Relaxed structures from a DFT study of Sb on Si's site at the quadruple Shockley stacking fault (4,4) on (0001) in SiC (P63mc); 4H polytype

They can include metastable forms, forms that only their symmetry keeps from distorting, and reference structures, such as a clean host or a free molecule. Many lattices were held, and may come from another functional. Learned potentials proposed many of the starting structures, and made any amorphous part.

A periodic cell with the fault and a point defect at one site (144 C, 1 Sb and 143 Si atoms, charge +1), relaxed in r2SCAN:
288
Lattice="9.2277 -5.3276 0 0 10.6552 0 0 0 30.1986" pbc="T T T"
Si 4.614 -2.664 0.017
Si 7.69 -2.664 0.017
Si 0 0 0.017
Si 3.077 0 0.017
Si 6.152 0 0.018
Si 1.539 2.664 0.017
Si 4.614 2.663 0.017
Si 7.69 2.663 0.017
Si 0 5.327 0.017
Si 3.076 5.327 0.018
Si 6.152 5.327 0.017
Si 1.539 7.991 0.017
C 4.614 -2.664 1.905
C 7.69 -2.664 1.904
C 0 0 1.904
C 3.077 0 1.904
C 6.152 0 1.905
C 1.539 2.664 1.904
C 4.614 2.664 1.904
C 7.69 2.663 1.904
C 0.001 5.327 1.905
C 3.076 5.327 1.905
C 6.152 5.327 1.904
C 1.538 7.991 1.905
Si 6.152 -3.552 2.53
Si 1.539 -0.888 2.53
Si 4.614 -0.888 2.53
Si 7.69 -0.888 2.53
Si 0.001 1.776 2.529
Si 3.076 1.776 2.53
Si 6.152 1.776 2.53
Si 1.539 4.439 2.53
Si 4.614 4.439 2.53
Si 7.69 4.439 2.53
Si 0 7.103 2.53
Si 3.076 7.103 2.53
C 6.152 -3.552 4.413
C 1.538 -0.888 4.413
C 4.614 -0.888 4.413
C 7.69 -0.888 4.413
C 0 1.776 4.413
C 3.076 1.776 4.413
C 6.152 1.776 4.413
C 1.538 4.439 4.413
C 4.614 4.439 4.413
C 7.69 4.439 4.413
C 0 7.103 4.413
C 3.076 7.103 4.413
Si 7.69 -4.44 5.043
Si 3.076 -1.776 5.043
Si 6.152 -1.776 5.043
Si 1.538 0.888 5.043
Si 4.614 0.888 5.043
Si 7.69 0.888 5.043
Si 0 3.551 5.043
Si 3.076 3.552 5.043
Si 6.152 3.552 5.043
Si 1.538 6.215 5.043
Si 4.614 6.215 5.043
Si 0 8.879 5.043
C 7.69 -4.44 6.935
C 3.076 -1.776 6.934
C 6.152 -1.776 6.934
C 1.538 0.887 6.934
C 4.614 0.888 6.934
C 7.69 0.887 6.934
C 0 3.551 6.934
C 3.076 3.551 6.934
C 6.152 3.551 6.934
C 1.538 6.215 6.934
C 4.614 6.215 6.934
C 0 8.879 6.935
Si 6.152 -3.552 7.556
Si 1.538 -0.888 7.556
Si 4.614 -0.888 7.555
Si 7.69 -0.889 7.555
Si 0 1.775 7.556
Si 3.076 1.775 7.556
Si 6.152 1.776 7.555
Si 1.538 4.439 7.555
Si 4.615 4.439 7.555
Si 7.69 4.439 7.556
Si 0 7.103 7.556
Si 3.076 7.103 7.555
C 6.152 -3.552 9.444
C 1.538 -0.889 9.444
C 4.614 -0.889 9.443
C 7.69 -0.889 9.443
C 0 1.775 9.444
C 3.077 1.775 9.444
C 6.153 1.775 9.443
C 1.538 4.439 9.443
C 4.615 4.439 9.443
C 7.69 4.439 9.444
C 0 7.102 9.444
C 3.076 7.103 9.443
Si 4.614 -2.664 10.064
Si 7.69 -2.665 10.065
Si 0 -0.001 10.066
Si 3.076 -0.001 10.065
Si 6.152 -0.001 10.063
Si 1.538 2.663 10.065
Si 4.615 2.663 10.064
Si 7.69 2.663 10.065
Si 0 5.326 10.064
Si 3.076 5.327 10.063
Si 6.152 5.327 10.065
Si 1.538 7.991 10.065
C 4.614 -2.664 11.955
C 7.69 -2.665 11.956
C 0.001 -0.001 11.958
C 3.077 -0.001 11.956
C 6.152 -0.001 11.952
C 1.539 2.663 11.956
C 4.615 2.663 11.955
C 7.69 2.662 11.956
C 0.001 5.326 11.955
C 3.077 5.327 11.952
C 6.152 5.327 11.956
C 1.539 7.99 11.956
Si 7.69 -4.44 12.575
Si 3.076 -1.777 12.575
Si 6.152 -1.775 12.572
Si 1.539 0.887 12.575
Si 4.616 0.887 12.573
Si 7.689 0.885 12.572
Si 0.001 3.551 12.575
Si 3.077 3.552 12.572
Si 6.153 3.551 12.575
Si 1.539 6.213 12.572
Si 4.613 6.214 12.573
Si 0.001 8.878 12.575
C 7.688 -4.439 14.47
C 3.076 -1.777 14.468
C 6.15 -1.774 14.464
C 1.541 0.888 14.47
C 4.618 0.887 14.464
C 7.689 0.884 14.464
C 0.001 3.551 14.468
C 3.078 3.554 14.464
C 6.152 3.551 14.468
C 1.54 6.211 14.464
C 4.611 6.215 14.464
C 0.001 8.876 14.469
Si 6.143 -3.547 15.08
Si 1.54 -0.89 15.087
Si 4.614 -0.887 15.091
Si 7.689 -0.891 15.091
Si 0.001 1.776 15.087
Si 3.086 1.78 15.08
Si 6.155 1.774 15.091
Si 1.54 4.437 15.091
Si 4.615 4.441 15.091
Si 7.689 4.438 15.087
Si 0.001 7.092 15.08
Si 3.074 7.102 15.091
C 6.133 -3.542 16.973
C 1.538 -0.889 16.993
C 4.611 -0.885 16.991
C 7.688 -0.894 16.991
C 0.001 1.774 16.993
C 3.096 1.786 16.973
C 6.158 1.776 16.991
C 1.541 4.433 16.991
C 4.618 4.443 16.991
C 7.691 4.439 16.993
C 0.001 7.08 16.973
C 3.071 7.103 16.991
Si 7.662 -4.425 17.563
Si 3.078 -1.778 17.612
Si 6.146 -1.771 17.61
Si 1.566 0.903 17.562
Si 4.623 0.89 17.61
Si 7.689 0.878 17.61
Si 6.151 3.55 17.612
Si 0.001 3.552 17.612
Si 3.083 3.557 17.61
Si 1.54 6.206 17.61
Si 4.606 6.218 17.61
Si 0 8.846 17.563
C 7.548 -4.358 19.448
C 1.681 0.969 19.448
C 0 8.714 19.448
C 3.071 -1.774 19.508
C 6.133 -1.761 19.504
C 4.638 0.896 19.504
C 7.686 0.862 19.504
C 0 3.545 19.508
C 3.096 3.567 19.505
C 6.157 3.554 19.508
C 1.542 6.19 19.504
C 4.591 6.224 19.504
Si 4.61 -2.662 20.141
Si 7.663 -2.614 20.141
Sb 0 -0.001 20.14
Si 3.134 -0.002 20.141
Si 6.152 -0.001 20.139
Si 7.66 2.614 20.141
Si 1.566 2.713 20.141
Si 4.619 2.666 20.141
Si 0 5.322 20.141
Si 3.076 5.327 20.139
Si 6.095 5.325 20.141
Si 1.568 7.942 20.141
C 4.614 -2.665 22.027
C 7.69 -2.665 22.027
C 3.076 -0.001 22.027
C 6.152 -0.001 22.027
C 1.538 2.663 22.027
C 4.614 2.663 22.027
C 7.69 2.663 22.027
C 0 5.327 22.027
C 3.076 5.327 22.027
C 6.152 5.327 22.027
C 1.538 7.991 22.027
C 0 -0.001 22.204
Si 6.15 -3.551 22.664
Si 1.571 -0.907 22.708
Si 4.619 -0.891 22.665
Si 7.69 -0.883 22.665
Si 0 1.813 22.708
Si 3.079 1.777 22.664
Si 6.148 1.772 22.665
Si 1.538 4.445 22.665
Si 4.609 4.437 22.665
Si 7.657 4.42 22.708
Si 0 7.1 22.664
Si 3.081 7.1 22.665
C 6.153 -3.553 24.545
C 4.615 -0.89 24.545
C 7.691 -0.887 24.545
C 3.076 1.775 24.545
C 6.151 1.775 24.545
C 1.538 4.441 24.545
C 4.613 4.438 24.545
C 0 7.104 24.545
C 3.078 7.103 24.545
C 1.548 -0.894 24.571
C 0 1.787 24.571
C 7.68 4.433 24.571
Si 7.686 -4.438 25.194
Si 3.085 -1.782 25.196
Si 6.154 -1.776 25.184
Si 1.542 0.89 25.194
Si 4.614 0.886 25.184
Si 7.689 0.888 25.184
Si 6.143 3.546 25.196
Si 0 3.562 25.196
Si 3.075 3.552 25.184
Si 1.54 6.216 25.184
Si 4.614 6.214 25.184
Si 0 8.874 25.194
C 7.69 -4.44 27.076
C 3.08 -1.779 27.077
C 6.153 -1.776 27.07
C 1.539 0.888 27.075
C 4.614 0.887 27.07
C 7.689 0.889 27.07
C 6.148 3.549 27.077
C 0 3.556 27.077
C 3.075 3.551 27.07
C 1.539 6.216 27.07
C 4.615 6.214 27.07
C 0 8.878 27.075
Si 6.151 -3.552 27.702
Si 1.54 -0.889 27.703
Si 4.616 -0.889 27.703
Si 7.689 -0.886 27.703
Si 0 1.777 27.703
Si 3.077 1.776 27.702
Si 6.151 1.774 27.703
Si 1.539 4.441 27.703
Si 4.612 4.439 27.703
Si 7.689 4.438 27.703
Si 0 7.102 27.702
Si 3.078 7.101 27.703
C 6.152 -3.552 29.581
C 1.539 -0.889 29.582
C 4.615 -0.888 29.582
C 7.69 -0.888 29.582
C 0 1.776 29.582
C 3.077 1.776 29.581
C 6.152 1.775 29.582
C 1.539 4.44 29.582
C 4.613 4.44 29.582
C 7.69 4.439 29.582
C 0 7.103 29.581
C 3.077 7.102 29.582

A periodic cell with the fault and a point defect at one site (144 C, 1 Sb and 143 Si atoms, charge +1), relaxed in r2SCAN:
288
Lattice="9.2277 -5.3276 0 0 10.6552 0 0 0 30.1986" pbc="T T T"
C 3.076 -0.163 1.841
C 1.397 2.745 1.841
C 4.755 2.745 1.841
C 7.666 -2.656 1.893
C 0.006 0.003 1.893
C 6.146 0.003 1.894
C 9.209 0.016 1.893
C 7.713 2.671 1.893
C 3.076 5.321 1.893
C 6.17 5.344 1.893
C 1.533 7.967 1.893
C 4.619 7.967 1.893
Si 6.152 -3.552 2.527
Si 9.171 -3.554 2.528
Si 4.644 -0.937 2.528
Si 7.686 -0.886 2.526
Sb 3.076 1.776 2.529
Si 6.209 1.774 2.528
Si 7.694 4.442 2.526
Si 1.511 4.49 2.528
Si 4.641 4.49 2.528
Si 0 7.103 2.527
Si 3.076 7.099 2.526
Si 1.508 9.719 2.528
C 6.152 -3.552 4.412
C 1.538 -0.888 4.413
C 4.614 -0.888 4.413
C 7.689 -0.888 4.412
C 0 1.776 4.413
C 6.152 1.776 4.413
C 1.538 4.439 4.413
C 4.614 4.439 4.413
C 7.69 4.44 4.412
C 0 7.103 4.412
C 3.076 7.103 4.412
C 3.076 1.776 4.589
Si 6.156 -1.78 5.055
Si 9.225 -1.774 5.056
Si 1.506 0.869 5.099
Si 4.647 0.869 5.099
Si 7.695 0.886 5.056
Si 9.224 3.548 5.056
Si 3.076 3.589 5.1
Si 6.155 3.553 5.056
Si 1.537 6.22 5.056
Si 4.615 6.22 5.056
Si 7.685 6.214 5.056
Si 3.076 8.876 5.056
C 7.689 -4.44 6.942
C 3.076 -1.775 6.944
C 6.152 -1.777 6.942
C 7.691 0.887 6.942
C 0.001 3.551 6.943
C 6.151 3.551 6.944
C 1.538 6.216 6.942
C 4.614 6.216 6.942
C 0 8.878 6.942
C 1.528 0.882 6.967
C 4.624 0.882 6.967
C 3.076 3.563 6.967
Si 6.152 -3.552 7.575
Si 9.221 -3.551 7.585
Si 4.616 -0.895 7.585
Si 7.69 -0.888 7.575
Si 3.076 1.776 7.585
Si 6.159 1.777 7.585
Si 1.533 4.445 7.585
Si 4.619 4.445 7.585
Si 7.69 4.439 7.575
Si 0 7.103 7.575
Si 3.076 7.103 7.575
Si 1.536 9.76 7.585
C 6.152 -3.552 9.455
C 9.225 -3.551 9.461
C 4.614 -0.891 9.461
C 7.689 -0.888 9.455
C 3.076 1.776 9.46
C 6.155 1.777 9.461
C 1.536 4.441 9.461
C 4.617 4.441 9.461
C 7.691 4.44 9.455
C 0 7.103 9.455
C 3.076 7.102 9.455
C 1.538 9.764 9.461
Si 7.688 -2.663 10.09
Si 0 -0.001 10.089
Si 3.076 -0.002 10.09
Si 6.152 -0.001 10.089
Si 9.226 0.001 10.09
Si 1.537 2.664 10.091
Si 4.616 2.664 10.09
Si 7.692 2.665 10.09
Si 3.076 5.328 10.089
Si 6.154 5.328 10.09
Si 1.538 7.989 10.09
Si 4.614 7.989 10.09
C 7.689 -2.664 11.97
C 0 0 11.969
C 3.076 -0.001 11.97
C 6.152 0 11.969
C 1.538 2.664 11.97
C 4.614 2.664 11.97
C 7.691 2.664 11.97
C -0.001 5.328 11.97
C 3.076 5.327 11.969
C 6.153 5.328 11.97
C 1.538 7.99 11.97
C 4.614 7.99 11.97
Si 7.69 -4.44 12.598
Si 3.076 -1.777 12.598
Si 6.151 -1.776 12.598
Si 1.538 0.888 12.598
Si 4.614 0.888 12.598
Si 7.69 0.888 12.598
Si -0.001 3.552 12.598
Si 3.076 3.551 12.598
Si 6.153 3.552 12.598
Si 1.538 6.215 12.598
Si 4.614 6.215 12.598
Si 0.001 8.879 12.598
C 7.69 -4.44 14.48
C 3.076 -1.777 14.48
C 6.152 -1.776 14.48
C 1.538 0.888 14.48
C 4.614 0.888 14.48
C 7.69 0.888 14.48
C 0 3.552 14.48
C 3.076 3.551 14.48
C 6.152 3.552 14.48
C 1.538 6.215 14.48
C 4.614 6.215 14.48
C 0 8.879 14.48
Si 6.152 -3.552 15.111
Si 1.538 -0.888 15.111
Si 4.614 -0.888 15.111
Si 7.69 -0.888 15.111
Si 0 1.776 15.111
Si 3.076 1.775 15.111
Si 6.152 1.776 15.111
Si 1.538 4.439 15.111
Si 4.614 4.439 15.111
Si 7.69 4.439 15.111
Si 0 7.103 15.111
Si 3.076 7.103 15.111
C 6.152 -3.552 17.001
C 1.538 -0.888 17.001
C 4.614 -0.888 17.001
C 7.69 -0.888 17.001
C 0 1.776 17.001
C 3.076 1.776 17.001
C 6.152 1.776 17.001
C 1.538 4.439 17.001
C 4.614 4.44 17.001
C 7.69 4.44 17.001
C 0 7.103 17.001
C 3.076 7.103 17.001
Si 7.69 -4.44 17.624
Si 3.076 -1.776 17.624
Si 6.152 -1.776 17.624
Si 1.538 0.888 17.624
Si 4.614 0.888 17.624
Si 7.69 0.888 17.624
Si 0 3.552 17.624
Si 3.076 3.552 17.624
Si 6.152 3.552 17.624
Si 1.538 6.215 17.624
Si 4.614 6.215 17.624
Si 0 8.879 17.624
C 7.689 -4.44 19.51
C 3.076 -1.776 19.51
C 6.152 -1.776 19.51
C 1.538 0.888 19.51
C 4.614 0.888 19.51
C 7.69 0.888 19.51
C 0 3.552 19.51
C 3.076 3.552 19.51
C 6.151 3.552 19.51
C 1.538 6.216 19.51
C 4.614 6.216 19.51
C 0 8.879 19.51
Si 4.614 -2.664 20.133
Si 7.69 -2.664 20.133
Si 0 0 20.133
Si 3.076 0 20.133
Si 6.152 0 20.133
Si 1.538 2.664 20.133
Si 4.614 2.664 20.133
Si 7.689 2.664 20.133
Si 0 5.327 20.133
Si 3.076 5.327 20.133
Si 6.151 5.327 20.133
Si 1.538 7.992 20.133
C 4.614 -2.663 22.022
C 7.69 -2.664 22.022
C -0.001 0 22.022
C 3.075 0 22.022
C 6.152 0 22.022
C 1.538 2.664 22.022
C 4.613 2.664 22.022
C 7.689 2.663 22.022
C 0 5.327 22.022
C 3.075 5.328 22.022
C 6.151 5.327 22.022
C 1.537 7.992 22.022
Si 6.151 -3.552 22.641
Si 1.537 -0.888 22.643
Si 4.614 -0.888 22.643
Si 7.69 -0.888 22.642
Si 0 1.775 22.643
Si 3.075 1.776 22.643
Si 6.151 1.775 22.643
Si 1.538 4.44 22.643
Si 4.613 4.44 22.643
Si 7.689 4.439 22.642
Si -0.001 7.103 22.642
Si 3.075 7.104 22.641
C 6.151 -3.552 24.531
C 1.537 -0.888 24.534
C 4.614 -0.888 24.534
C 7.69 -0.888 24.531
C 0 1.775 24.534
C 3.075 1.776 24.534
C 6.151 1.775 24.534
C 1.538 4.44 24.534
C 4.613 4.44 24.534
C 7.689 4.439 24.531
C 0 7.103 24.531
C 3.076 7.104 24.531
Si 3.076 -1.776 25.156
Si 6.153 -1.776 25.155
Si 1.538 0.888 25.158
Si 4.613 0.888 25.158
Si 7.691 0.887 25.155
Si -0.001 3.552 25.156
Si 3.076 3.551 25.158
Si 6.152 3.552 25.156
Si 9.226 3.551 25.155
Si 1.538 6.217 25.155
Si 4.613 6.217 25.155
Si 7.688 6.214 25.155
C 3.076 -1.776 27.054
C 6.155 -1.777 27.051
C 1.538 0.888 27.059
C 4.614 0.888 27.059
C 7.692 0.886 27.051
C 0 3.552 27.053
C 3.076 3.552 27.059
C 6.152 3.552 27.053
C 9.224 3.55 27.051
C 1.538 6.219 27.051
C 4.613 6.219 27.051
C 7.687 6.213 27.051
Si 6.152 -3.552 27.669
Si 9.221 -3.554 27.664
Si 4.618 -0.893 27.664
Si 7.69 -0.889 27.671
Si 3.076 1.776 27.675
Si 6.158 1.774 27.664
Si 1.536 4.446 27.664
Si 4.615 4.446 27.664
Si 7.689 4.439 27.671
Si 0 7.103 27.669
Si 3.076 7.104 27.671
Si 1.533 9.762 27.664
C 6.152 -3.552 29.561
C 9.216 -3.555 29.554
C 4.622 -0.897 29.554
C 7.689 -0.888 29.566
C 3.076 1.776 29.594
C 6.163 1.773 29.554
C 7.691 4.44 29.566
C 1.534 4.451 29.554
C 4.617 4.451 29.554
C 0 7.103 29.561
C 3.076 7.102 29.566
C 1.53 9.758 29.555
Si 3.076 -0.036 30.15
Si 1.507 2.681 30.15
Si 4.645 2.681 30.15
Si 7.681 -2.662 30.191
Si -0.001 0 30.189
Si 6.152 0 30.189
Si 9.222 0.006 30.191
Si 7.698 2.666 30.191
Si 3.076 5.328 30.189
Si 6.158 5.334 30.191
Si 1.535 7.983 30.191
Si 4.616 7.983 30.191

A periodic cell with the fault and a point defect at one site (144 C, 1 Sb and 143 Si atoms, charge +1), relaxed in r2SCAN:
288
Lattice="9.2277 -5.3276 0 0 10.6552 0 0 0 30.1986" pbc="T T T"
Si 4.621 -2.667 0.01
Si 7.664 -2.613 0.01
Sb 0 0.001 0.01
Si 3.133 -0.002 0.009
Si 6.152 0 0.008
Si 7.66 2.617 0.01
Si 1.564 2.714 0.01
Si 4.608 2.661 0.01
Si 0.001 5.335 0.01
Si 3.076 5.328 0.008
Si 6.096 5.325 0.01
Si 1.569 7.944 0.01
C 4.617 -2.664 1.902
C 7.693 -2.662 1.901
C 3.076 -0.002 1.901
C 6.152 0.001 1.901
C 1.536 2.665 1.901
C 4.612 2.663 1.902
C 7.688 2.666 1.901
C 0.001 5.331 1.902
C 3.076 5.328 1.901
C 6.153 5.326 1.901
C 1.541 7.994 1.901
C 0.001 0.001 2.078
Si 6.152 -3.551 2.537
Si 4.62 -0.891 2.538
Si 7.691 -0.881 2.538
Si 3.077 1.777 2.537
Si 6.147 1.774 2.538
Si 1.538 4.447 2.538
Si 4.609 4.437 2.538
Si 0.001 7.104 2.537
Si 3.082 7.101 2.538
Si 1.572 -0.907 2.583
Si 0 1.815 2.583
Si 7.657 4.421 2.583
C 6.154 -3.552 4.417
C 1.548 -0.893 4.444
C 4.616 -0.889 4.418
C 7.691 -0.886 4.418
C 0.001 1.788 4.444
C 3.075 1.776 4.417
C 6.151 1.777 4.418
C 1.538 4.442 4.418
C 4.614 4.439 4.418
C 7.681 4.435 4.445
C 0.001 7.106 4.417
C 3.078 7.104 4.418
Si 7.686 -4.436 5.068
Si 3.086 -1.78 5.07
Si 6.154 -1.774 5.057
Si 1.543 0.891 5.068
Si 4.614 0.887 5.057
Si 7.689 0.89 5.057
Si 6.143 3.547 5.07
Si 0.001 3.563 5.07
Si 3.075 3.553 5.057
Si 1.54 6.217 5.057
Si 4.615 6.215 5.057
Si 0.001 8.875 5.068
C 7.69 -4.438 6.949
C 6.154 -1.775 6.943
C 1.54 0.889 6.949
C 4.614 0.888 6.943
C 7.69 0.89 6.943
C 3.076 3.553 6.943
C 1.539 6.217 6.943
C 4.615 6.216 6.943
C 0.001 8.88 6.949
C 3.081 -1.777 6.95
C 0.001 3.557 6.95
C 6.149 3.551 6.95
Si 6.152 -3.55 7.575
Si 1.54 -0.888 7.577
Si 4.617 -0.887 7.576
Si 7.69 -0.885 7.576
Si 0.001 1.779 7.577
Si 3.078 1.777 7.575
Si 6.152 1.775 7.576
Si 1.54 4.442 7.576
Si 4.613 4.44 7.576
Si 7.689 4.44 7.577
Si 0.001 7.103 7.575
Si 3.078 7.103 7.576
C 6.152 -3.551 9.455
C 1.539 -0.887 9.456
C 4.616 -0.887 9.455
C 7.69 -0.887 9.455
C 0.001 1.777 9.456
C 3.077 1.777 9.455
C 6.153 1.776 9.455
C 1.54 4.441 9.455
C 4.614 4.441 9.455
C 7.69 4.44 9.456
C 0.001 7.104 9.455
C 3.077 7.103 9.455
Si 4.614 -2.663 10.085
Si 7.69 -2.663 10.085
Si 0.001 0.001 10.085
Si 3.077 0.001 10.085
Si 6.153 0.001 10.086
Si 1.539 2.665 10.085
Si 4.615 2.665 10.085
Si 7.691 2.664 10.085
Si 0.001 5.328 10.085
Si 3.077 5.328 10.086
Si 6.152 5.329 10.085
Si 1.539 7.992 10.085
C 4.614 -2.663 11.967
C 7.69 -2.663 11.967
C 0.001 0.001 11.967
C 3.077 0.001 11.967
C 6.153 0.001 11.968
C 1.539 2.665 11.967
C 4.615 2.665 11.967
C 7.691 2.664 11.967
C 0.001 5.328 11.967
C 3.077 5.328 11.967
C 6.153 5.329 11.967
C 1.539 7.992 11.967
Si 7.691 -4.439 12.593
Si 3.077 -1.775 12.593
Si 6.153 -1.775 12.594
Si 1.539 0.889 12.593
Si 4.615 0.889 12.594
Si 7.691 0.889 12.594
Si 0.001 3.552 12.593
Si 3.077 3.553 12.594
Si 6.153 3.553 12.593
Si 1.539 6.216 12.594
Si 4.615 6.217 12.594
Si 0.001 8.88 12.593
C 7.69 -4.439 14.477
C 3.076 -1.775 14.477
C 6.152 -1.775 14.477
C 1.539 0.889 14.477
C 4.615 0.889 14.477
C 7.69 0.889 14.477
C 0.001 3.552 14.477
C 3.077 3.552 14.477
C 6.153 3.553 14.477
C 1.538 6.216 14.477
C 4.614 6.216 14.477
C 0.001 8.88 14.477
Si 6.152 -3.551 15.107
Si 1.538 -0.887 15.107
Si 4.614 -0.887 15.107
Si 7.69 -0.887 15.107
Si 0.001 1.777 15.107
Si 3.076 1.777 15.107
Si 6.152 1.777 15.107
Si 1.539 4.44 15.107
Si 4.614 4.44 15.107
Si 7.69 4.44 15.107
Si 0.001 7.104 15.107
Si 3.076 7.104 15.107
C 6.152 -3.551 16.998
C 1.538 -0.887 16.998
C 4.614 -0.887 16.998
C 7.69 -0.887 16.998
C 0 1.776 16.998
C 3.076 1.776 16.998
C 6.152 1.776 16.998
C 1.538 4.44 16.998
C 4.614 4.44 16.998
C 7.69 4.44 16.998
C 0 7.104 16.998
C 3.076 7.104 16.998
Si 7.69 -4.439 17.619
Si 3.076 -1.775 17.619
Si 6.152 -1.776 17.619
Si 1.538 0.888 17.619
Si 4.614 0.888 17.619
Si 7.69 0.889 17.619
Si 0 3.552 17.619
Si 3.076 3.552 17.619
Si 6.152 3.552 17.619
Si 1.538 6.216 17.619
Si 4.614 6.216 17.619
Si 0 8.88 17.619
C 7.69 -4.44 19.508
C 3.076 -1.776 19.507
C 6.152 -1.776 19.507
C 1.538 0.888 19.508
C 4.613 0.888 19.507
C 7.69 0.888 19.507
C 0 3.552 19.507
C 3.075 3.552 19.507
C 6.152 3.552 19.507
C 1.538 6.216 19.507
C 4.614 6.216 19.507
C 0 8.88 19.508
Si 4.614 -2.664 20.128
Si 7.69 -2.664 20.128
Si 0 0 20.129
Si 3.076 0 20.128
Si 6.152 0 20.127
Si 1.538 2.664 20.128
Si 4.613 2.664 20.128
Si 7.69 2.664 20.128
Si 0 5.328 20.128
Si 3.076 5.328 20.127
Si 6.152 5.328 20.128
Si 1.538 7.992 20.128
C 4.614 -2.664 22.019
C 7.689 -2.664 22.02
C 0 0 22.021
C 3.076 0 22.02
C 6.152 0 22.016
C 1.538 2.664 22.02
C 4.613 2.664 22.019
C 7.689 2.663 22.02
C 0 5.328 22.019
C 3.076 5.327 22.016
C 6.151 5.327 22.02
C 1.538 7.991 22.02
Si 6.152 -3.552 22.638
Si 1.539 -0.889 22.638
Si 4.616 -0.888 22.636
Si 7.688 -0.887 22.636
Si 0 1.776 22.638
Si 3.076 1.776 22.638
Si 6.151 1.774 22.636
Si 1.539 4.441 22.636
Si 4.612 4.44 22.636
Si 7.689 4.439 22.638
Si 0 7.103 22.638
Si 3.077 7.102 22.636
C 6.152 -3.552 24.532
C 1.54 -0.89 24.533
C 4.618 -0.888 24.527
C 7.688 -0.885 24.527
C 0 1.778 24.533
C 3.076 1.776 24.532
C 6.15 1.773 24.527
C 1.54 4.443 24.527
C 4.61 4.439 24.527
C 7.688 4.438 24.533
C 0 7.103 24.532
C 3.078 7.1 24.527
Si 3.085 -1.782 25.144
Si 6.142 3.546 25.144
Si 0 3.563 25.144
Si 7.688 -4.439 25.151
Si 6.154 -1.776 25.154
Si 1.539 0.889 25.15
Si 4.613 0.886 25.155
Si 7.688 0.89 25.155
Si 3.074 3.552 25.154
Si 1.539 6.217 25.154
Si 4.615 6.213 25.155
Si 0 8.877 25.15
C 3.095 -1.787 27.037
C 6.133 3.541 27.037
C 0 3.574 27.037
C 7.691 -4.44 27.056
C 6.158 -1.777 27.055
C 1.537 0.887 27.056
C 4.61 0.884 27.055
C 7.688 0.894 27.055
C 3.07 3.551 27.055
C 1.54 6.221 27.055
C 4.618 6.211 27.055
C 0 8.88 27.056
Si 1.565 -0.904 27.625
Si 0 1.807 27.625
Si 7.663 4.424 27.625
Si 6.151 -3.551 27.676
Si 4.623 -0.891 27.673
Si 7.689 -0.879 27.673
Si 3.077 1.776 27.676
Si 6.145 1.77 27.673
Si 1.54 4.449 27.673
Si 4.605 4.436 27.673
Si 0 7.103 27.676
Si 3.083 7.098 27.673
C 1.68 -0.969 29.51
C 0 1.94 29.51
C 7.548 4.358 29.51
C 6.159 -3.555 29.572
C 4.639 -0.898 29.567
C 7.687 -0.861 29.567
C 3.069 1.772 29.572
C 6.131 1.761 29.567
C 4.59 4.43 29.567
C 1.542 4.466 29.567
C 0 7.112 29.572
C 3.097 7.088 29.567
